Relaxed crystal structures

LaMg10Ag2 (Fmmm), relaxed in r2SCAN:
{"group": "Fmmm", "cell": {"a": 5.704, "b": 14.333, "c": 14.404}, "sites": [["La", "4a", 0, 0, 0], ["Mg", "8e", 0.25, 0.25, 0], ["Mg", "16m", 0, 0.1037, 0.3875], ["Mg", "16m", 0, 0.1687, 0.1803], ["Ag", "8d", 0.25, 0, 0.25]]}

La4MgSi4 (Pnma), relaxed in r2SCAN:
{"group": "Pnma", "cell": {"a": 6.957, "b": 16.751, "c": 8.038}, "sites": [["La", "8d", -0.0024, 0.0846, 0.176], ["La", "8d", 0.1621, 0.8636, 0.3112], ["Mg", "4c", 0.3118, 0.25, 0.1719], ["Si", "4c", 0.1709, 0.25, 0.4799], ["Si", "4c", 1.013, 0.25, -0.0352], ["Si", "8d", 0.1615, 1.016, 0.5363]]}

La4MgSi4 (Pnma), relaxed in r2SCAN:
{"group": "Pnma", "cell": {"a": 7.444, "b": 15.45, "c": 8.204}, "sites": [["La", "8d", 0.0235, 0.0981, 0.1881], ["La", "8d", 0.3226, 0.8694, 0.1844], ["Mg", "4c", 0.343, 0.25, 0.0379], ["Si", "4c", 0.2374, 0.25, 0.3703], ["Si", "4c", 0.9821, 0.25, 0.9371], ["Si", "8d", 0.147, 0.9671, 0.4733]]}

La8Mg3AgSi8 (P4/m), relaxed in r2SCAN:
{"group": "P4/m", "cell": {"a": 7.504, "c": 9.003}, "sites": [["La", "8l", 0.1785, 0.6822, 0.2481], ["Ag", "1a", 0, 0, 0], ["Mg", "1b", 0, 0, 0.5], ["Mg", "1c", 0.5, 0.5, 0], ["Mg", "1d", 0.5, 0.5, 0.5], ["Si", "4j", 0.389, 0.8863, 0], ["Si", "4k", 0.3873, 0.8867, 0.5]]}

La3MgAl8 (P-4m2), relaxed in r2SCAN:
{"group": "P-4m2", "cell": {"a": 5.699, "c": 8.013}, "sites": [["Mg", "1a", 0, 0, 0], ["La", "1c", 0.5, 0.5, 0.5], ["La", "2g", 0, 0.5, 0.2343], ["Al", "4j", 0.25, 0, 0.3744], ["Al", "4k", 0.2529, 0.5, 0.8727]]}

La2MgSi2 (Immm), relaxed in r2SCAN:
{"group": "Immm", "cell": {"a": 9.427, "b": 6.058, "c": 4.419}, "sites": [["La", "4f", 0.2062, 0.5, 0], ["Mg", "2a", 0, 0, 0], ["Si", "4h", 0, 0.2981, 0.5]]}

La2MgSi2 (Cmmm), relaxed in r2SCAN:
{"group": "Cmmm", "cell": {"a": 3.939, "b": 14.755, "c": 4.457}, "sites": [["La", "4j", 0, 0.364, 0.5], ["Mg", "2a", 0, 0, 0], ["Si", "4i", 0, 0.2025, 0]]}
